Relaxed structures from a DFT study of a Si dangling bond (backed by two N and one O) near the interface of Si2N2O on Si(001)

They can include metastable forms and reference structures, such as a clean host or a free molecule. Learned potentials proposed many of the starting structures, and made any amorphous part.

A reaction's end (H10N51O25Si161, net moment 1 μB), relaxed in r2SCAN:
247
Lattice="11.5491 0 0 0 11.5491 0 -0.0578 0.2343 28.0609" pbc="T T T"
O 7.391 7.466 0.104
N 11.305 0.29 0.162
N 3.499 3.369 0.36
Si 9.488 3.919 0.714
Si 6.527 11.492 0.67
Si 1.35 0.386 0.925
Si 5.104 3.717 0.921
Si 5.926 7.614 0.866
Si 1.419 7.74 0.896
Si 9.682 0.115 0.985
Si 10.515 7.803 0.974
Si 2.064 4.043 1.133
Si 1.896 9.82 2.035
Si 5.809 1.82 2.1
Si 9.639 5.876 2.073
Si 5.968 9.641 2.087
Si 5.61 5.71 2.198
Si 9.769 9.673 2.229
Si 9.513 2.074 2.253
Si 1.665 2.124 2.434
Si 1.938 5.981 2.38
Si 3.903 9.764 3.37
Si 3.808 1.927 3.487
Si 7.665 5.816 3.453
Si 7.615 1.996 3.593
Si 11.481 5.784 3.601
Si 7.796 9.618 3.556
Si 0.092 9.751 3.612
Si 11.346 2.055 3.75
Si 3.846 5.931 3.695
Si 3.833 0.05 4.88
Si 3.839 3.886 4.875
Si 7.677 3.941 4.902
Si 7.689 7.71 4.911
Si 11.535 7.772 4.919
Si 3.87 7.904 4.912
Si 7.702 11.581 4.902
Si 11.514 0.081 5.008
Si 11.475 3.958 5.056
Si 1.929 0.074 6.291
Si 5.762 0.062 6.252
Si 1.931 3.898 6.272
Si 5.749 3.942 6.254
Si 9.543 3.94 6.345
Si 1.928 7.789 6.27
Si 5.773 7.808 6.297
Si 9.607 7.753 6.3
Si 9.58 11.598 6.331
Si 5.767 2.01 7.608
Si 1.941 5.831 7.612
Si 5.738 5.847 7.638
Si 1.926 1.998 7.65
Si 9.585 1.995 7.667
Si 9.587 5.845 7.694
Si 1.902 9.702 7.654
Si 5.766 9.727 7.663
Si 9.579 9.68 7.685
Si -0.015 2 8.996
Si 3.852 2.022 8.992
Si 7.661 2.006 9.016
Si 0.013 5.802 8.983
Si 3.825 5.82 9.015
Si 7.651 5.837 9.032
Si -0.016 9.692 9.02
Si 3.833 9.716 9.02
Si 7.66 9.723 9.056
Si 0.007 7.723 10.322
Si 3.827 7.755 10.333
Si -0.014 0.093 10.364
Si 3.84 0.127 10.367
Si 7.663 0.119 10.41
Si -0.002 3.898 10.398
Si 3.821 3.904 10.416
Si 7.665 3.902 10.414
Si 7.646 7.766 10.362
Si 9.616 7.727 11.638
Si 9.618 0.104 11.729
Si 1.916 0.162 11.724
Si 5.722 7.724 11.711
Si 1.919 7.758 11.695
Si 5.73 0.126 11.775
Si 1.897 3.896 11.815
Si 5.737 3.879 11.793
Si 9.616 3.891 11.765
Si 9.628 9.653 12.95
Si 1.908 9.741 12.955
Si 5.696 9.674 12.989
Si 5.751 5.812 13.117
Si 1.925 5.87 13.115
Si 9.579 5.857 13.06
Si 9.66 1.978 13.18
Si 1.892 1.994 13.263
Si 5.723 2.008 13.258
Si 7.67 9.537 14.207
Si 3.774 9.695 14.342
Si 0.003 9.822 14.282
Si 11.497 5.988 14.392
Si 7.737 1.933 14.529
Si 3.854 5.797 14.51
Si 7.681 5.771 14.472
Si -0.029 2.034 14.695
Si 3.791 1.982 14.71
Si 7.66 11.361 15.595
Si 7.603 7.744 15.735
Si 3.779 7.799 15.72
Si -0.015 7.994 15.67
Si 7.824 3.881 15.906
Si 0.002 4.185 15.85
Si 3.796 11.438 15.914
Si 11.442 11.487 15.946
Si 3.807 3.999 16.087
Si 9.562 8.215 16.911
Si 5.845 10.685 16.896
Si 1.86 7.862 17.086
Si 5.653 8.17 17.062
Si 5.896 3.662 17.224
Si 9.366 11.111 17.167
Si 9.74 4.412 17.325
Si 1.799 4.637 17.329
Si 1.829 11.095 17.266
O 9.28 1.003 17.996
N 1.686 6.297 18.028
N 1.917 9.437 17.986
N 9.104 9.583 18.054
N 6.081 2.186 18.261
H 10.084 3.34 18.283
O 5.32 7.259 18.429
O 1.495 3.493 18.487
Si 9.772 6.575 18.468
N 1.924 0.643 18.615
N 6.311 4.686 18.619
Si 6.146 0.486 18.727
N 8.261 7.147 19.091
Si 1.729 2.192 19.417
Si 5.502 5.968 19.42
Si 8.845 1.451 19.481
Si 6.641 3.257 19.502
Si 8.3 8.841 19.481
N 11.018 7.039 19.649
N 4.852 11.198 19.607
Si 3.308 0.324 19.731
Si 1.114 6.553 19.683
Si 1.661 9.444 19.695
N 7.493 0.471 19.873
H 7.912 6.665 19.915
O 6.815 9.378 19.923
N 3.373 2.036 19.959
N 8.241 3.011 19.962
N 4.106 5.123 19.985
O 0.076 9.648 20.008
N 2.107 7.896 20.344
O 10.12 1.158 20.437
N 2.513 10.615 20.627
Si 4.115 3.398 20.654
Si 10.85 8.403 20.72
Si 5.507 9.991 20.746
O 5.709 3.112 20.842
N 1.331 5.301 20.774
O 6.276 6.457 20.827
N 0.805 2.477 20.933
N 9.229 8.782 20.947
Si 2.994 5.459 21.228
N 4.73 8.568 21.426
Si 7.486 0.325 21.589
Si 10.843 2.058 21.58
Si 8.431 3.261 21.677
O 10.043 3.487 21.779
Si 1.333 3.895 21.777
Si 3.073 8.115 21.83
N 3.048 3.862 21.861
N 6.025 11.115 21.989
H 7.692 4.435 22.122
Si 5.912 7.44 22.101
O -0.014 8.223 22.184
Si 2.422 10.73 22.318
N 8.709 10.971 22.339
N 8.032 1.766 22.481
N 3.058 6.551 22.511
Si 8.69 9.287 22.489
N 7.166 8.479 22.744
O 3.605 11.727 22.703
O 1.056 11.377 22.858
N 2.602 9.224 23.017
Si 5.122 0.301 23.214
N 10.748 1.412 23.201
Si 9.131 0.716 23.399
N 5.17 2.012 23.378
H 6.045 2.517 23.41
N 0.805 4.258 23.436
N 5.387 6.369 23.455
H 6.74 8.874 23.584
O 7.954 6.076 23.85
Si 11.14 8.1 23.753
Si 0.803 1.058 23.872
N 10.554 6.521 23.919
N 9.748 9.137 23.929
N 2.187 2.095 23.954
Si 3.783 5.93 23.968
Si 3.867 2.574 24.283
N 3.501 4.271 24.41
Si 11.327 5.121 24.421
Si 1.891 3.654 24.646
Si 6.536 5.969 24.6
Si 2.23 9.481 24.749
Si 9.224 5.976 24.798
N 5.392 11.344 24.819
N 0.916 8.239 24.852
N 8.506 11.579 24.901
N 9.869 4.38 24.999
H 5.178 10.401 25.124
O 6.557 4.467 25.212
Si 9.188 10.047 25.28
O 0.524 0.72 25.44
N 3.221 6.675 25.415
O 3.677 9.158 25.602
O 6.442 7.102 25.776
N 0.641 5.567 25.887
Si 1.54 6.986 25.859
N 4.101 2.059 25.968
Si 5.399 0.967 26.067
N 6.833 1.962 26.147
O 8.064 9.205 26.114
O 8.935 6.713 26.219
N 9.748 1.784 26.3
N 1.627 3.264 26.325
O 10.37 10.54 26.311
Si 8.227 0.995 26.358
Si 9.737 3.479 26.43
Si 10.922 0.552 26.54
N 1.679 10.241 26.538
H 1.887 11.232 26.535
Si 6.86 3.634 26.592
Si 7.706 7.709 26.597
Si 3.649 7.85 26.588
H 0.688 10.075 26.687
Si 2.941 2.483 27.144
Si 0.782 4.443 27.245
H 2.183 9.829 27.31
N 8.351 3.913 27.362
N 2.072 7.646 27.382
O 5.425 11.654 27.462
O 5.76 4.249 27.565
H 10.057 8.18 27.622
N 10.775 3.99 27.686
O 4.759 7.959 27.728
O 2.384 1.078 27.82
N 8.126 0.306 27.999

A reaction's end (H10N51O25Si161, net moment 1 μB), relaxed in r2SCAN:
247
Lattice="11.5491 0 0 0 11.5491 0 -0.0578 0.2343 28.0609" pbc="T T T"
O 7.385 7.471 0.106
N 11.313 0.26 0.163
N 3.497 3.343 0.35
Si 9.491 3.917 0.709
Si 6.529 11.483 0.662
Si 1.352 0.38 0.92
Si 5.101 3.7 0.913
Si 5.925 7.603 0.88
Si 1.409 7.778 0.9
Si 9.684 0.107 0.982
Si 10.506 7.808 0.979
Si 2.072 4.04 1.123
Si 1.899 9.827 2.048
Si 5.811 1.809 2.095
Si 9.639 5.874 2.071
Si 5.968 9.637 2.087
Si 9.519 2.072 2.247
Si 5.614 5.694 2.2
Si 9.765 9.675 2.237
Si 1.668 2.123 2.428
Si 1.946 5.989 2.356
Si 3.907 9.765 3.375
Si 3.811 1.925 3.483
Si 7.667 5.81 3.453
Si 7.619 1.992 3.587
Si 11.49 5.786 3.588
Si 7.792 9.617 3.56
Si 0.091 9.755 3.617
Si 11.35 2.054 3.745
Si 3.845 5.932 3.689
Si 3.834 0.051 4.882
Si 3.838 3.887 4.87
Si 7.681 3.936 4.9
Si 7.689 7.707 4.91
Si -0.01 7.771 4.915
Si 3.872 7.902 4.911
Si 7.703 11.582 4.903
Si 11.514 0.084 5.011
Si 11.481 3.96 5.047
Si 5.75 3.942 6.25
Si 1.93 0.075 6.292
Si 5.763 0.064 6.253
Si 1.932 3.898 6.27
Si 9.549 3.94 6.34
Si 1.93 7.789 6.269
Si 5.774 7.806 6.297
Si 9.609 7.752 6.297
Si 9.58 11.599 6.332
Si 5.767 2.012 7.608
Si 1.942 5.83 7.611
Si 5.739 5.846 7.637
Si 1.926 1.999 7.651
Si 9.587 1.997 7.667
Si 9.589 5.844 7.692
Si 1.903 9.702 7.654
Si 5.766 9.727 7.662
Si 9.581 9.679 7.683
Si -0.014 2 8.997
Si 3.852 2.024 8.992
Si 7.662 2.009 9.014
Si 0.014 5.802 8.982
Si 3.826 5.82 9.014
Si 7.652 5.837 9.03
Si -0.016 9.692 9.019
Si 3.833 9.717 9.019
Si 7.662 9.723 9.054
Si 0.007 7.723 10.322
Si 3.828 7.756 10.333
Si -0.014 0.094 10.365
Si 3.84 0.128 10.366
Si 7.664 0.12 10.408
Si -0.002 3.9 10.398
Si 3.821 3.905 10.417
Si 7.665 3.903 10.415
Si 7.646 7.767 10.361
Si 9.616 7.729 11.638
Si 9.618 0.106 11.729
Si 1.916 0.164 11.724
Si 5.722 7.725 11.711
Si 1.919 7.759 11.695
Si 5.73 0.128 11.774
Si 1.897 3.898 11.816
Si 5.737 3.881 11.793
Si 9.616 3.893 11.765
Si 1.907 9.742 12.955
Si 5.696 9.676 12.989
Si 9.627 9.655 12.95
Si 5.75 5.814 13.118
Si 1.924 5.871 13.116
Si 9.578 5.859 13.061
Si 9.66 1.98 13.181
Si 1.891 1.996 13.264
Si 5.722 2.01 13.258
Si 7.668 9.54 14.207
Si 3.773 9.697 14.342
Si 0.002 9.824 14.283
Si 11.495 5.99 14.392
Si 7.735 1.936 14.53
Si 3.853 5.799 14.511
Si 7.68 5.773 14.473
Si -0.03 2.037 14.696
Si 3.79 1.984 14.712
Si 7.658 11.364 15.597
Si 7.599 7.747 15.735
Si 3.777 7.801 15.721
Si -0.017 7.996 15.671
Si 7.82 3.884 15.908
Si 0.002 4.188 15.852
Si 3.795 11.44 15.915
Si 11.441 11.489 15.947
Si 3.805 4.002 16.089
Si 9.558 8.217 16.909
Si 5.844 10.689 16.898
Si 1.858 7.864 17.087
Si 5.649 8.173 17.064
Si 5.893 3.666 17.229
Si 9.365 11.114 17.169
Si 9.737 4.414 17.324
Si 1.797 4.643 17.333
Si 1.828 11.098 17.269
O 9.285 1.006 17.999
N 1.688 6.302 18.034
N 1.916 9.438 17.985
N 9.098 9.584 18.052
N 6.081 2.189 18.263
H 10.079 3.343 18.284
O 5.316 7.262 18.431
O 1.491 3.5 18.491
Si 9.768 6.576 18.464
N 1.924 0.649 18.615
N 6.304 4.69 18.625
Si 6.146 0.49 18.73
N 8.255 7.147 19.087
Si 1.726 2.198 19.42
Si 5.498 5.974 19.426
Si 8.846 1.455 19.484
Si 6.638 3.26 19.506
Si 8.291 8.842 19.477
N 11.014 7.039 19.645
N 4.85 11.204 19.608
Si 3.306 0.33 19.734
Si 1.112 6.557 19.69
Si 1.657 9.444 19.693
N 7.496 0.472 19.871
H 7.909 6.665 19.912
O 6.805 9.377 19.92
N 3.37 2.045 19.961
N 8.239 3.014 19.966
N 4.102 5.133 19.997
O 0.069 9.651 19.997
O 10.12 1.162 20.442
N 2.101 7.902 20.357
N 2.51 10.613 20.62
Si 4.112 3.406 20.661
Si 10.841 8.407 20.709
Si 5.501 9.994 20.748
O 5.706 3.118 20.845
N 1.329 5.308 20.783
O 6.272 6.466 20.832
N 0.803 2.482 20.936
N 9.22 8.783 20.942
Si 2.991 5.471 21.243
N 4.719 8.574 21.437
Si 7.49 0.325 21.587
Si 10.843 2.06 21.589
Si 8.429 3.261 21.682
O 10.042 3.489 21.787
Si 1.332 3.898 21.781
N 3.047 3.87 21.871
Si 3.059 8.131 21.853
N 6.029 11.117 21.985
H 7.689 4.434 22.127
Si 5.903 7.446 22.107
O -0.023 8.222 22.17
Si 2.424 10.743 22.308
N 8.713 10.971 22.337
N 8.032 1.764 22.483
N 3.045 6.563 22.53
Si 8.685 9.287 22.485
O 3.61 0.208 22.647
N 7.16 8.482 22.746
O 1.048 11.387 22.829
N 2.605 9.249 23.041
Si 5.118 0.317 23.197
N 10.747 1.415 23.213
Si 9.132 0.714 23.401
N 5.167 2.027 23.373
H 6.044 2.528 23.42
N 0.801 4.258 23.439
N 5.38 6.37 23.463
H 6.734 8.888 23.581
Si 11.137 8.101 23.738
Si 0.804 1.046 23.877
O 7.95 6.077 23.858
N 10.55 6.523 23.924
N 9.744 9.135 23.924
N 2.184 2.094 23.956
Si 3.776 5.938 23.984
Si 3.865 2.579 24.286
N 3.492 4.277 24.425
Si 11.326 5.124 24.423
Si 1.884 3.649 24.648
Si 6.531 5.962 24.604
H 2.406 10.959 24.664
Si 9.222 5.974 24.805
N 0.927 8.25 24.808
Si 2.274 9.498 24.792
N 5.387 11.351 24.798
N 8.508 11.574 24.9
N 9.873 4.378 25.005
H 5.177 10.405 25.099
O 6.556 4.457 25.209
Si 9.179 10.038 25.277
O 0.54 0.653 25.437
N 3.215 6.691 25.436
O 3.73 9.169 25.614
Si 1.529 7.009 25.839
O 6.43 7.085 25.79
N 0.649 5.577 25.887
N 4.106 2.057 25.965
Si 5.403 0.962 26.056
N 6.842 1.954 26.143
O 8.045 9.195 26.099
O 8.929 6.709 26.227
N 9.772 1.764 26.305
N 1.614 3.249 26.325
O 10.35 10.515 26.324
Si 8.24 0.989 26.358
Si 9.749 3.462 26.43
Si 10.943 0.512 26.537
N 1.617 10.001 26.518
Si 6.865 3.624 26.589
Si 7.697 7.703 26.599
Si 3.647 7.878 26.603
H 0.663 9.891 26.844
Si 2.932 2.452 27.135
H 2.17 10.667 27.053
Si 0.786 4.445 27.241
N 8.358 3.897 27.357
N 2.042 7.72 27.364
O 5.433 11.644 27.449
O 5.768 4.241 27.565
H 10.051 8.187 27.625
N 10.781 3.991 27.686
O 2.388 1.036 27.806
O 4.737 7.931 27.762
N 8.13 0.299 27.998

A reaction's end (H10N51O25Si161, net moment 1 μB), relaxed in r2SCAN:
247
Lattice="11.5491 0 0 0 11.5491 0 -0.0578 0.2343 28.0609" pbc="T T T"
O 7.328 7.444 0.078
N 11.274 0.276 0.184
N 3.487 3.413 0.338
H 4.178 9.492 0.286
N 3.401 10.138 0.336
H 3.83 11.045 0.476
Si 9.483 3.917 0.733
Si 6.587 11.52 0.706
Si 5.093 3.719 0.942
Si 5.882 7.61 0.866
Si 9.68 0.118 1.019
Si 1.292 0.44 0.96
Si 1.314 7.796 0.96
Si 10.446 7.823 1.01
Si 2.064 4.078 1.156
Si 2.001 9.879 1.894
Si 5.789 1.824 2.119
Si 9.61 5.876 2.085
Si 5.975 9.649 2.112
Si 5.571 5.713 2.203
Si 9.503 2.084 2.272
Si 9.774 9.696 2.287
Si 1.89 6.016 2.396
Si 1.634 2.171 2.455
Si 7.633 5.831 3.449
Si 3.888 9.765 3.397
Si 3.781 1.94 3.499
Si 7.599 2.006 3.604
Si 11.443 5.799 3.626
Si 7.799 9.619 3.576
Si 0.155 9.742 3.6
Si 3.807 5.949 3.705
Si 11.325 2.061 3.778
Si 3.809 0.057 4.897
Si 3.809 3.898 4.886
Si 7.646 3.956 4.908
Si 7.667 7.713 4.93
Si 11.5 7.796 4.936
Si 3.845 7.913 4.937
Si 7.677 11.589 4.914
Si 11.496 0.062 5.005
Si 11.445 3.969 5.075
Si 1.902 0.084 6.301
Si 5.74 0.075 6.264
Si 9.565 0.057 6.333
Si 1.903 3.911 6.287
Si 5.722 3.954 6.263
Si 1.896 7.793 6.283
Si 5.751 7.814 6.312
Si 9.583 7.755 6.319
Si 9.511 3.953 6.357
Si 5.747 2.02 7.613
Si 1.918 5.841 7.625
Si 5.72 5.856 7.647
Si 1.905 2.006 7.657
Si 9.564 2.002 7.669
Si 9.563 5.852 7.709
Si 1.886 9.709 7.657
Si 5.746 9.735 7.668
Si 9.56 9.688 7.686
Si 3.834 2.031 8.995
Si 7.642 2.014 9.018
Si 11.514 2.008 9
Si -0.008 5.81 8.994
Si 3.806 5.826 9.022
Si 7.629 5.84 9.041
Si 3.815 9.722 9.023
Si 11.516 9.698 9.02
Si 7.644 9.728 9.056
Si -0.007 7.733 10.329
Si 3.816 7.763 10.337
Si 3.827 0.132 10.366
Si 7.648 0.123 10.409
Si 11.524 0.099 10.364
Si -0.017 3.905 10.403
Si 3.807 3.909 10.42
Si 7.649 3.906 10.42
Si 7.633 7.773 10.366
Si 9.603 7.733 11.641
Si 9.605 0.107 11.722
Si 1.906 0.17 11.72
Si 5.71 7.729 11.713
Si 1.909 7.764 11.697
Si 5.718 0.131 11.77
Si 1.886 3.9 11.813
Si 5.724 3.882 11.793
Si 9.602 3.894 11.764
Si 9.617 9.66 12.948
Si 1.903 9.748 12.952
Si 5.689 9.681 12.988
Si 5.742 5.815 13.114
Si 1.92 5.871 13.112
Si 9.571 5.859 13.058
Si 9.652 1.979 13.171
Si 1.886 1.999 13.259
Si 5.716 2.009 13.252
Si 7.662 9.546 14.208
Si 3.769 9.701 14.341
Si -0.003 9.826 14.275
Si 11.493 5.984 14.387
Si 7.731 1.932 14.521
Si 3.849 5.797 14.51
Si 7.674 5.772 14.467
Si 3.789 1.986 14.707
Si 11.511 2.034 14.684
Si 7.66 11.369 15.6
Si 7.599 7.745 15.726
Si 3.782 7.802 15.715
Si -0.017 7.992 15.654
Si 0.001 4.173 15.839
Si 7.826 3.878 15.892
Si 3.802 11.448 15.91
Si 11.442 11.494 15.935
Si 3.816 3.997 16.085
Si 9.564 8.213 16.891
Si 5.846 10.684 16.895
Si 1.858 7.86 17.064
Si 5.654 8.169 17.055
Si 5.911 3.652 17.216
Si 1.832 11.105 17.243
Si 9.377 11.113 17.158
Si 9.739 4.404 17.309
Si 1.802 4.616 17.304
O 9.307 0.993 18.017
N 1.679 6.282 18.007
N 1.906 9.449 17.974
N 9.116 9.581 18.049
N 6.099 2.183 18.274
H 10.074 3.348 18.288
Si 9.758 6.566 18.439
O 5.324 7.246 18.426
O 1.507 3.478 18.485
N 1.926 0.623 18.629
N 6.351 4.675 18.616
Si 6.154 0.487 18.721
N 8.256 7.144 19.084
Si 1.741 2.181 19.409
Si 5.52 5.944 19.389
Si 8.867 1.439 19.494
Si 6.673 3.251 19.506
Si 8.314 8.839 19.456
Si 1.093 6.531 19.637
N 11.008 7.033 19.639
N 4.851 11.195 19.615
Si 3.306 0.312 19.735
Si 1.632 9.463 19.664
N 7.497 0.477 19.884
N 4.118 5.084 19.941
H 7.925 6.665 19.915
O 6.844 9.393 19.93
N 3.383 2.019 19.971
N 8.272 3.002 19.985
O 0.058 9.654 20.017
N 2.09 7.899 20.281
O 10.133 1.132 20.467
Si 4.139 3.375 20.652
N 1.328 5.277 20.737
Si 10.839 8.391 20.705
Si 5.538 10.012 20.728
N 2.484 10.612 20.659
O 5.733 3.109 20.849
O 6.27 6.419 20.82
N 0.831 2.447 20.945
N 9.224 8.77 20.94
Si 2.992 5.42 21.153
N 4.764 8.562 21.346
Si 7.501 0.334 21.596
Si 10.88 2.012 21.608
Si 8.468 3.244 21.696
Si 3.129 8.083 21.655
O 10.084 3.441 21.829
Si 1.339 3.883 21.766
N 3.063 3.862 21.86
N 6.034 11.126 21.997
H 7.742 4.425 22.139
Si 5.922 7.431 22.061
O -0.017 8.218 22.179
Si 2.446 10.704 22.344
N 8.718 10.964 22.331
N 3.077 6.553 22.399
N 8.061 1.756 22.509
Si 8.665 9.285 22.466
N 7.162 8.447 22.731
O 3.619 11.688 22.747
N 2.703 9.141 22.932
Si 5.142 0.326 23.221
N 10.82 1.323 23.219
O 1.169 11.19 23.166
Si 9.154 0.684 23.415
N 5.146 2.046 23.382
H 6.033 2.534 23.422
N 0.807 4.273 23.421
N 5.364 6.39 23.442
Si 11.039 8.091 23.714
H 6.831 8.682 23.667
O 7.922 6.041 23.839
Si 3.754 5.956 23.87
N 10.509 6.499 23.905
N 9.681 9.114 23.919
Si 0.852 1.006 23.98
N 2.201 2.115 23.969
Si 3.872 2.616 24.324
Si 11.293 5.101 24.395
N 3.47 4.361 24.465
Si 2.433 8.696 24.489
Si 6.506 5.965 24.596
Si 1.867 3.672 24.65
Si 9.186 5.935 24.797
N 0.801 8.268 24.831
N 5.426 11.391 24.824
N 8.502 11.559 24.901
N 9.861 4.353 24.997
N 3.069 7.082 25.135
H 5.522 10.43 25.113
O 6.51 4.48 25.23
Si 9.181 10.036 25.292
O 0.655 0.606 25.54
O 6.421 7.136 25.729
O 3.264 9.414 25.739
N 0.619 5.554 25.876
Si 1.329 7.037 25.929
N 4.122 2.097 25.989
Si 5.443 1.018 26.072
N 6.882 1.986 26.114
O 8.041 9.199 26.111
O 8.899 6.691 26.207
N 9.819 1.741 26.252
N 1.611 3.282 26.312
O 10.39 10.487 26.289
Si 8.271 1.001 26.356
Si 9.76 3.433 26.437
Si 10.977 0.467 26.566
Si 6.874 3.641 26.605
Si 7.683 7.702 26.59
Si 3.476 8.015 26.657
Si 2.922 2.506 27.157
N 8.372 3.891 27.349
Si 0.774 4.433 27.277
N 1.97 7.629 27.397
H 2.944 10.456 27.465
O 5.509 11.705 27.456
O 5.781 4.237 27.59
O 4.719 7.979 27.637
H 9.999 8.186 27.648
N 10.775 3.973 27.693
O 2.323 1.138 27.832
N 8.159 0.326 27.991
